Relaxed surfaces of NiAl (Pm-3m)

Miller indices refer to the conventional cell with roughly a = 2.9 Å. A slab's termination, or an adsorbate's site, needn't be the most stable one. Unless it was free, the lattice is the bulk crystal's, which may come from another functional.

A (110) slab (8 Al and 8 Ni atoms), relaxed in r2SCAN:
16
Lattice="2.8633 0 0 0 4.0494 0 0 0 28.1528" pbc="T T F"
Al 1.432 0 6.916
Ni 0 2.025 7.095
Ni 0 0 9.034
Al 1.432 2.025 9.008
Al 1.432 0 11.043
Ni 0 2.025 11.027
Ni 0 0 13.062
Al 1.432 2.025 13.064
Al 1.432 0 15.089
Ni 0 2.025 15.091
Ni 0 0 17.126
Al 1.432 2.025 17.11
Al 1.432 0 19.145
Ni 0 2.025 19.119
Ni 0 0 21.058
Al 1.432 2.025 21.236

A (211) slab (26 Al and 26 Ni atoms), relaxed in r2SCAN:
52
Lattice="4.9595 0 0 0 8.0988 0 0 0 29.1764" pbc="T T F"
Al 0.789 8.095 7.082
Ni 3.227 8.096 7.27
Al 4.15 2.052 8.078
Al 4.145 6.044 8.081
Ni 1.666 1.942 8.271
Ni 1.66 6.152 8.279
Al 2.506 4.048 9.173
Ni 0.06 4.05 9.27
Al 2.458 -0.001 9.44
Ni 4.926 8.098 9.428
Al 0.837 2.041 10.497
Ni 3.339 2.06 10.479
Ni 3.325 6.037 10.486
Al 0.827 6.057 10.508
Ni 1.7 4.049 11.623
Al 4.169 4.05 11.634
Ni 1.593 8.096 11.716
Al 4.092 8.096 11.701
Al 2.481 2.028 12.819
Ni 4.955 2.027 12.82
Al 2.463 6.069 12.837
Ni 4.93 6.071 12.842
Ni 3.319 4.05 13.976
Al 0.839 4.052 13.985
Al 0.802 8.095 14.026
Ni 3.273 8.096 14.018
Ni 1.686 2.028 15.159
Al 4.157 2.028 15.15
Ni 1.64 6.074 15.2
Al 4.12 6.071 15.191
Ni 0.03 4.053 16.335
Al 2.496 4.054 16.339
Ni 0.004 8.096 16.356
Al 2.478 8.095 16.357
Al 0.868 2.028 17.476
Ni 3.366 2.027 17.46
Al 0.791 6.073 17.543
Ni 3.259 6.074 17.553
Ni 1.634 4.086 18.691
Al 4.133 4.067 18.668
Ni 1.621 8.064 18.697
Al 4.123 8.082 18.68
Ni 0.034 2.026 19.748
Al 2.501 2.025 19.736
Ni 4.9 6.073 19.906
Al 2.454 6.076 20.003
Ni 3.294 0.082 20.905
Ni 3.299 3.971 20.897
Al 0.814 4.08 21.095
Al 0.809 8.071 21.099
Ni 1.733 2.027 21.906
Al 4.171 2.029 22.095

A (320) slab (30 Al and 30 Ni atoms), relaxed in r2SCAN:
60
Lattice="2.8633 0 0 0 20.6478 0 0 0 25.8922" pbc="T T F"
Ni 0 20.641 7.252
Al 1.432 1.946 7.402
Al 1.432 12.539 7.399
Ni 0 3.889 7.919
Ni 0 14.379 7.903
Al 1.432 5.895 8.074
Al 1.432 16.35 8.14
Ni 0 7.836 8.603
Ni 0 18.267 8.675
Al 1.432 9.83 8.766
Al 1.432 20.219 9.074
Ni 0 11.815 9.238
Ni 0 1.571 9.5
Al 1.432 3.556 9.8
Al 1.432 13.896 9.786
Ni 0 5.549 10.166
Ni 0 15.897 10.194
Al 1.432 7.542 10.494
Al 1.432 17.871 10.611
Ni 0 9.555 10.843
Ni 0 19.856 11.075
Al 1.432 11.522 11.265
Al 1.432 1.187 11.445
Ni 0 3.198 11.784
Ni 0 13.51 11.755
Al 1.432 5.172 12.133
Al 1.432 15.494 12.168
Ni 0 7.169 12.469
Ni 0 17.469 12.618
Al 1.432 9.154 12.839
Al 1.432 19.436 13.053
Ni 0 11.12 13.274
Ni 0 0.773 13.423
Al 1.432 13.095 13.724
Al 1.432 2.769 13.759
Ni 0 4.744 14.108
Ni 0 15.079 14.137
Al 1.432 6.754 14.448
Al 1.432 17.067 14.627
Ni 0 8.734 14.818
Ni 0 19.034 15.05
Al 1.432 10.718 15.282
Al 1.432 0.399 15.398
Ni 0 2.393 15.726
Ni 0 12.692 15.698
Al 1.432 4.386 16.092
Al 1.432 14.694 16.107
Ni 0 6.371 16.392
Ni 0 16.774 16.655
Al 1.432 8.37 16.818
Al 1.432 18.759 17.126
Ni 0 10.323 17.217
Ni 0 0.105 17.289
Al 1.432 2.046 17.818
Al 1.432 12.239 17.752
Ni 0 4.052 17.973
Ni 0 14.21 17.989
Al 1.432 5.995 18.49
Al 1.432 16.05 18.493
Ni 0 7.949 18.64

A (320) slab (15 Al and 15 Ni atoms), relaxed in r2SCAN with the first 12 atoms held:
30
Lattice="2.8633 0 0 0 10.3239 0 0 0 25.4951" pbc="T T F"
Al 1.432 7.544 10.564
Ni 0 9.53 10.961
Al 1.432 1.191 11.358
Ni 0 3.177 11.755
Al 1.432 5.162 12.152
Ni 0 7.147 12.549
Al 1.432 9.133 12.946
Ni 0 0.794 13.343
Al 1.432 2.78 13.74
Ni 0 4.765 14.137
Al 1.432 6.75 14.534
Ni 0 8.736 14.931
Ni 0 0.075 7.156
Al 1.432 2.017 7.348
Ni 0 3.945 7.904
Al 1.432 5.944 8.101
Ni 0 7.89 8.627
Al 1.432 9.873 8.958
Ni 0 1.577 9.421
Al 1.432 3.572 9.778
Ni 0 5.568 10.179
Al 1.432 0.411 15.312
Ni 0 2.403 15.706
Al 1.432 4.393 16.093
Ni 0 6.46 16.573
Al 1.432 8.43 17.015
Ni 0 0.071 17.194
Al 1.432 1.962 17.773
Ni 0 3.936 17.981
Al 1.432 5.787 18.436

A (211) slab (13 Al and 13 Ni atoms), relaxed in r2SCAN:
26
Lattice="4.0494 0 0 0 4.9595 0 0 0 28.0075" pbc="T T F"
Al 0 4.112 7.043
Ni 0 1.584 7.194
Al 2.025 2.486 8.044
Ni 2.025 0.027 8.141
Ni 0 3.295 9.347
Al 0 0.813 9.38
Ni 2.025 1.687 10.483
Al 2.025 4.151 10.475
Al 0 2.475 11.674
Ni 0 4.945 11.681
Al 2.025 0.83 12.829
Ni 2.025 3.307 12.831
Ni 0 1.653 14.004
Al 0 4.133 14.004
Al 2.025 2.476 15.179
Ni 2.025 4.958 15.177
Al 0 0.831 16.334
Ni 0 3.321 16.327
Ni 2.025 1.619 17.524
Al 2.025 4.115 17.532
Al 0 2.493 18.627
Ni 0 0.011 18.66
Ni 2.025 3.279 19.867
Al 2.025 0.821 19.963
Ni 0 1.722 20.814
Al 0 4.153 20.964

A (210) slab (24 Al and 24 Ni atoms), relaxed in r2SCAN:
48
Lattice="2.8633 0 0 0 12.8053 0 0 0 29.3463" pbc="T T F"
Al 1.432 12.335 7.075
Ni 0 1.313 7.768
Ni 0 7.58 7.797
Al 1.432 3.253 8.204
Al 1.432 9.494 8.167
Ni 0 11.422 8.826
Ni 0 5.108 8.945
Al 1.432 0.619 9.586
Al 1.432 7.014 9.575
Ni 0 2.569 10.195
Ni 0 8.986 10.214
Al 1.432 4.486 10.816
Al 1.432 10.891 10.803
Ni 0 0.006 11.495
Ni 0 6.404 11.496
Al 1.432 1.928 12.115
Al 1.432 8.333 12.108
Ni 0 3.844 12.744
Ni 0 10.254 12.753
Al 1.432 5.755 13.401
Al 1.432 12.168 13.398
Ni 0 1.291 14.04
Ni 0 7.678 14.017
Al 1.432 3.208 14.675
Al 1.432 9.597 14.671
Ni 0 5.127 15.329
Ni 0 11.514 15.306
Al 1.432 0.637 15.948
Al 1.432 7.05 15.946
Ni 0 2.551 16.593
Ni 0 8.961 16.603
Al 1.432 4.473 17.239
Al 1.432 10.877 17.231
Ni 0 6.401 17.851
Ni 0 12.799 17.852
Al 1.432 1.914 18.543
Al 1.432 8.319 18.531
Ni 0 3.819 19.133
Ni 0 10.236 19.152
Al 1.432 5.792 19.771
Al 1.432 12.187 19.76
Ni 0 7.698 20.401
Ni 0 1.383 20.52
Al 1.432 9.553 21.142
Al 1.432 3.311 21.179
Ni 0 5.225 21.549
Ni 0 11.492 21.579
Al 1.432 0.47 22.271

A (210) slab (12 Al and 12 Ni atoms), relaxed in r2SCAN with the first 10 atoms held:
24
Lattice="2.8633 0 0 0 6.4026 0 0 0 28.706" pbc="T T F"
Al 1.432 0.64 11.472
Ni 0 2.561 12.112
Al 1.432 4.482 12.752
Ni 0 0 13.393
Al 1.432 1.921 14.033
Ni 0 3.842 14.673
Al 1.432 5.762 15.313
Ni 0 1.281 15.954
Al 1.432 3.201 16.594
Ni 0 5.122 17.234
Ni 0 0.002 7.156
Al 1.432 1.909 7.572
Ni 0 3.792 8.297
Al 1.432 5.714 8.899
Ni 0 1.278 9.581
Al 1.432 3.2 10.173
Ni 0 5.13 10.841
Al 1.432 0.639 17.894
Ni 0 2.54 18.522
Al 1.432 4.496 19.123
Ni 0 0.067 19.859
Al 1.432 1.959 20.53
Ni 0 3.867 20.956
Al 1.432 5.626 21.652

A (221) slab (30 Al and 30 Ni atoms), relaxed in r2SCAN:
60
Lattice="6.4026 0 0 -2.5611 7.6832 0 0 0 28.2967" pbc="T T F"
Ni 0.159 0.052 7.278
Al 0.66 2.368 7.502
Al -0.618 6.181 7.505
Ni 2.537 0.854 8.071
Ni 1.292 4.69 8.093
Al 3.218 3.2 8.326
Al 1.924 7.049 8.297
Ni 5.08 1.677 8.888
Ni 3.797 5.549 8.9
Al -0.672 4.042 9.271
Al 0.649 0.216 9.468
Ni 1.274 2.585 9.895
Ni 0.013 6.377 9.892
Al 3.196 1.063 10.339
Al 1.93 4.911 10.361
Ni 3.857 3.418 10.747
Ni 2.536 7.248 10.814
Al 5.757 1.922 11.263
Al -1.919 5.759 11.274
Ni 0.004 4.266 11.735
Ni 1.292 0.435 11.795
Al 1.937 2.784 12.243
Al 0.637 6.611 12.265
Ni 3.859 1.281 12.703
Ni 2.579 5.134 12.729
Al 4.486 3.63 13.174
Al 3.201 7.471 13.202
Ni 0.005 2.141 13.644
Ni -1.286 5.97 13.675
Al 1.921 0.64 14.148
Al 0.64 4.482 14.148
Ni 2.566 2.994 14.621
Ni 1.276 6.823 14.653
Al 4.482 1.493 15.095
Al 3.197 5.334 15.123
Ni 5.104 3.829 15.568
Ni 3.825 7.682 15.594
Al 0.643 2.353 16.031
Al -0.657 6.18 16.054
Ni 2.549 0.846 16.502
Ni 1.276 4.698 16.561
Al 3.2 3.205 17.022
Al 1.927 7.042 17.034
Ni 5.147 1.716 17.483
Ni 3.826 5.546 17.549
Al -0.65 4.052 17.936
Al 0.646 0.218 17.958
Ni 1.267 2.587 18.404
Ni 0.007 6.379 18.402
Al 3.192 1.065 18.829
Al 1.952 4.922 19.026
Ni 3.886 3.415 19.397
Ni 2.603 7.287 19.409
Al 5.759 1.915 20
Al 4.465 5.764 19.971
Ni 1.305 0.426 20.225
Ni -0.012 4.273 20.204
Al 1.898 2.782 20.791
Al 0.62 6.596 20.795
Ni 3.683 1.228 21.019

A (310) slab (15 Al and 15 Ni atoms), relaxed in r2SCAN:
30
Lattice="2.8633 0 0 0 9.0547 0 0 0 26.6566" pbc="T T F"
Al 1.432 8.292 7.042
Ni 0 3.489 7.172
Al 1.432 5.337 7.784
Ni 0 0.928 7.939
Ni 0 7.183 8.664
Al 1.432 2.695 8.867
Ni 0 4.56 9.745
Al 1.432 9.035 9.704
Al 1.432 6.371 10.556
Ni 0 1.783 10.67
Al 1.432 3.627 11.519
Ni 0 8.155 11.54
Ni 0 5.464 12.385
Al 1.432 0.893 12.458
Ni 0 2.716 13.328
Al 1.432 7.244 13.328
Al 1.432 4.54 14.199
Ni 0 9.024 14.272
Al 1.432 1.806 15.138
Ni 0 6.332 15.116
Ni 0 3.65 15.987
Al 1.432 8.117 16.101
Ni 0 0.872 16.912
Al 1.432 5.453 16.953
Al 1.432 2.738 17.79
Ni 0 7.305 17.993
Ni 0 4.505 18.718
Al 1.432 0.095 18.873
Ni 0 1.944 19.485
Al 1.432 6.196 19.615
